Relaxed point defects in N2Zr3 (Fddd)

Each is one defect in a periodic cell, named by the atoms that it adds and removes. Nearby atoms may have rearranged, and its site needn't be the most stable one. Unless it was free, the lattice is the bulk crystal's, which may come from another functional.

One interstitial H atom (HN24Zr36), relaxed in r2SCAN with the lattice free:
61
Lattice="9.1939 0.0015 0 -4.5986 -9.7457 0 4.597 0.0008 -9.7839" pbc="T T T"
N 1.17 -8.921 -8.988
N 5.765 -5.669 -8.988
N 10.364 -2.421 -8.991
Zr 3.413 -8.887 -8.933
Zr 8.116 -8.95 -8.934
Zr 3.521 -5.703 -8.933
Zr 8.013 -5.639 -8.934
Zr 8.119 -2.452 -8.936
Zr 3.414 -2.392 -8.936
Zr 1.166 -7.372 -7.358
N 3.467 -7.295 -7.361
N 8.064 -7.294 -7.362
Zr 5.768 -7.219 -7.358
Zr 5.766 -4.126 -7.356
N 3.47 -4.048 -7.363
Zr 10.362 -3.968 -7.356
Zr 10.365 -0.875 -7.356
N 8.063 -0.796 -7.363
Zr 5.767 -0.719 -7.356
N 8.06 -4.044 -7.349
N 3.473 -0.8 -7.349
Zr -1.079 -8.887 -5.779
Zr 3.421 -8.947 -5.773
Zr 8.013 -5.703 -5.779
Zr 3.514 -5.643 -5.773
Zr 3.413 -2.456 -5.78
Zr 8.12 -2.388 -5.78
N 1.166 -8.924 -5.727
N 5.769 -5.666 -5.727
N 10.364 -2.421 -5.722
N -1.13 -7.296 -4.092
H 3.467 -7.295 -4.097
N 3.469 -4.041 -4.094
N 8.064 -0.803 -4.094
Zr 1.125 -7.325 -4.048
Zr 5.81 -7.266 -4.048
Zr 5.716 -4.078 -4.042
Zr 1.219 -4.016 -4.044
Zr 5.817 -0.766 -4.042
Zr 10.314 -0.828 -4.044
Zr 3.464 -8.994 -2.464
N 1.163 -8.922 -2.456
N 5.773 -8.922 -2.468
Zr -1.129 -8.84 -2.465
Zr -1.13 -5.752 -2.465
N 1.161 -5.668 -2.468
N 5.771 -5.668 -2.456
Zr 3.47 -5.596 -2.464
Zr 3.469 -2.5 -2.464
N 1.17 -2.423 -2.459
N 5.767 -2.422 -2.475
Zr 8.064 -2.344 -2.464
Zr 1.118 -7.264 -0.886
Zr 5.817 -7.326 -0.886
Zr 1.224 -4.081 -0.889
Zr 5.714 -4.015 -0.887
Zr 1.115 -0.765 -0.889
Zr 5.82 -0.83 -0.887
N -1.13 -7.296 -0.834
N 3.466 -4.047 -0.836
N 8.067 -0.797 -0.836
